Relaxed surfaces of FeGa (P4/mmm)

Miller indices refer to the conventional cell with roughly a = 2.7 Å, c = 3.6 Å. A slab's termination, or an adsorbate's site, needn't be the most stable one. Unless it was free, the lattice is the bulk crystal's, which may come from another functional.

A (101) slab (8 Fe and 8 Ga atoms), relaxed in r2SCAN:
16
Lattice="2.6132 0 0 0 9.1757 0 0 0 20.5836" pbc="T T F"
Ga 1.307 0.719 6.82
Ga 1.307 5.307 6.82
Fe 0 2.968 7.163
Fe 0 7.556 7.163
Fe 0 1.6 9.229
Ga 1.307 3.918 9.183
Fe 0 6.188 9.229
Ga 1.307 8.506 9.183
Fe 0 0.133 11.354
Ga 1.307 2.403 11.401
Fe 0 4.721 11.354
Ga 1.307 6.99 11.401
Fe 0 3.353 13.42
Fe 0 7.941 13.42
Ga 1.307 1.015 13.764
Ga 1.307 5.602 13.764

A (101) slab with F added as an adsorbate (1 F, 24 Fe and 24 Ga atoms, net moment 0.2 μB), relaxed in r2SCAN with the first 24 atoms held:
49
Lattice="7.8396 0 0 0 9.1757 0 0 0 20.5836" pbc="T T F"
Ga 1.307 0.719 5.57
Ga 3.92 0.719 5.57
Ga 6.533 0.719 5.57
Ga 1.307 5.307 5.57
Ga 3.92 5.307 5.57
Ga 6.533 5.307 5.57
Fe 0 2.968 5.913
Fe 2.613 2.968 5.913
Fe 5.226 2.968 5.913
Fe 0 7.556 5.913
Fe 2.613 7.556 5.913
Fe 5.226 7.556 5.913
Ga 1.307 3.918 7.933
Ga 3.92 3.918 7.933
Ga 6.533 3.918 7.933
Ga 1.307 8.506 7.933
Ga 3.92 8.506 7.933
Ga 6.533 8.506 7.933
Fe 0 1.6 7.979
Fe 2.613 1.6 7.979
Fe 5.226 1.6 7.979
Fe 0 6.188 7.979
Fe 2.613 6.188 7.979
Fe 5.226 6.188 7.979
Fe 2.619 0.122 10.095
Fe 5.226 0.137 10.12
Fe 7.834 0.122 10.095
Ga 3.915 2.392 10.15
Ga 6.538 2.392 10.15
Fe 5.226 4.702 10.088
Ga 1.307 7.006 10.09
Ga 3.925 6.98 10.131
Ga 6.528 6.98 10.131
Ga 1.307 2.402 10.167
Fe 0.01 4.703 10.172
Fe 2.603 4.703 10.173
Fe 2.639 7.912 12.148
Fe 7.814 7.912 12.148
Fe 2.652 3.28 12.24
Fe 5.226 3.327 12.152
Fe 7.8 3.28 12.239
Fe 5.226 7.93 12.168
Ga 1.307 0.91 12.436
Ga 3.919 0.982 12.533
Ga 6.534 0.982 12.533
Ga 3.945 5.598 12.458
Ga 6.508 5.598 12.458
Ga 1.306 5.76 12.491
F 1.306 4.033 13.67

A (101) slab (24 Fe and 24 Ga atoms), relaxed in r2SCAN with the first 24 atoms held:
48
Lattice="7.8396 0 0 0 9.1757 0 0 0 20.5836" pbc="T T F"
Ga 1.307 0.719 5.57
Ga 3.92 0.719 5.57
Ga 6.533 0.719 5.57
Ga 1.307 5.307 5.57
Ga 3.92 5.307 5.57
Ga 6.533 5.307 5.57
Fe 0 2.968 5.913
Fe 2.613 2.968 5.913
Fe 5.226 2.968 5.913
Fe 0 7.556 5.913
Fe 2.613 7.556 5.913
Fe 5.226 7.556 5.913
Ga 1.307 3.918 7.933
Ga 3.92 3.918 7.933
Ga 6.533 3.918 7.933
Ga 1.307 8.506 7.933
Ga 3.92 8.506 7.933
Ga 6.533 8.506 7.933
Fe 0 1.6 7.979
Fe 2.613 1.6 7.979
Fe 5.226 1.6 7.979
Fe 0 6.188 7.979
Fe 2.613 6.188 7.979
Fe 5.226 6.188 7.979
Fe 0 0.119 10.106
Fe 2.613 0.119 10.106
Fe 5.226 0.121 10.108
Fe 0.001 4.705 10.108
Fe 2.612 4.705 10.108
Fe 5.226 4.708 10.104
Ga 3.92 6.977 10.149
Ga 6.533 6.977 10.149
Ga 1.307 2.391 10.154
Ga 3.919 2.39 10.151
Ga 6.534 2.39 10.151
Ga 1.307 6.976 10.151
Fe 0.002 3.34 12.175
Fe 2.611 3.34 12.175
Fe 5.226 3.339 12.17
Fe 2.614 7.923 12.171
Fe 5.226 7.923 12.171
Fe 7.839 7.923 12.171
Ga 1.307 0.994 12.516
Ga 3.919 0.997 12.517
Ga 6.534 0.997 12.517
Ga 1.306 5.584 12.525
Ga 3.92 5.585 12.514
Ga 6.533 5.585 12.514
